Relaxed point defects in HfY4N5 (R-3m)

Each is one defect in a periodic cell, named by the atoms that it adds and removes. Nearby atoms may have rearranged, and its site needn't be the most stable one. Unless it was free, the lattice is the bulk crystal's, which may come from another functional.

O in place of one N atom (Hf9N44OY36), relaxed in r2SCAN:
90
Lattice="-3.3896 3.914 13.9669 -8.474 -4.8925 13.9669 -1.6948 -0.9785 27.9339" pbc="T T T"
N -1.693 -0.977 6.986
Y -5.059 -2.921 8.427
Y -3.388 0.001 8.402
N -3.395 -1.96 9.842
N -1.691 0.992 9.842
Y -6.779 -3.914 11.23
Y -5.084 -0.975 11.233
Y -1.694 -0.978 11.228
Y -3.392 1.956 11.232
N -5.081 -2.933 12.757
N -3.385 0.002 12.753
Hf -8.472 -4.891 13.968
Hf -6.776 -1.956 13.971
Hf -3.386 -1.955 13.968
Hf -5.082 0.98 13.968
N -6.777 -3.913 15.183
N -5.084 -0.978 15.183
N -1.694 -0.978 15.179
N -3.388 1.957 15.18
Y -5.079 -2.932 16.708
Y -3.387 0.005 16.703
N -8.471 -4.891 18.08
N -6.787 -1.95 18.094
N -3.378 -1.951 18.093
N -5.083 0.978 18.079
Y -6.776 -3.912 19.534
Y -8.447 -0.99 19.509
Y -5.081 -0.976 19.534
Y -1.714 -0.99 19.508
Y -3.387 1.959 19.532
N -8.481 -2.917 20.952
N -5.081 -2.934 20.95
N -6.796 0.002 20.951
N -3.368 0.001 20.952
Y -8.472 -4.891 22.368
Y -10.167 -1.982 22.394
Y -6.776 -1.956 22.37
Y -3.388 -1.956 22.369
Y -5.082 0.979 22.369
N -6.777 -3.913 23.824
N -8.479 -0.971 23.809
N -5.081 -0.975 23.824
N -1.681 -0.971 23.808
N -3.376 1.954 23.809
Y -8.471 -2.936 25.199
Y -5.083 -2.935 25.194
Y -6.776 -0.001 25.2
Y -3.391 -0.002 25.199
N -8.47 -4.89 26.72
N -10.164 -1.954 26.724
N -6.776 -1.954 26.723
N -3.384 -1.954 26.723
N -5.08 0.981 26.72
Hf -10.166 -3.913 27.932
Hf -6.777 -3.913 27.935
Hf -8.471 -0.976 27.938
Hf -5.082 -0.977 27.935
N -8.472 -2.935 29.146
N -5.085 -2.936 29.147
N -6.779 0 29.15
N -3.389 0.001 29.147
Y -8.47 -4.89 30.672
Y -10.167 -1.953 30.671
Y -6.771 -1.953 30.671
Y -3.385 -1.954 30.676
Y -5.079 0.979 30.67
N -5.084 -0.977 32.046
N -10.159 -3.918 32.061
N -6.787 -3.918 32.062
N -8.472 -0.988 32.061
Y -8.47 -2.907 33.476
Y -5.08 -2.933 33.5
Y -6.775 0.002 33.501
Y -3.386 0.001 33.499
O -8.471 -4.891 34.919
N -10.156 -1.972 34.919
N -6.786 -1.972 34.918
N -5.072 0.997 34.919
Y -8.472 -0.976 36.337
Y -10.19 -3.9 36.361
N -8.47 -2.943 37.776
N -6.774 0.001 37.791
Y -10.167 -1.954 39.166
N -10.164 -3.912 40.691
N -8.47 -0.977 40.69
Hf -11.862 -2.934 41.899
N -10.168 -1.956 43.113
Y -10.165 -3.914 44.638
Y -8.467 -0.974 44.638
N -11.862 -2.924 46.028
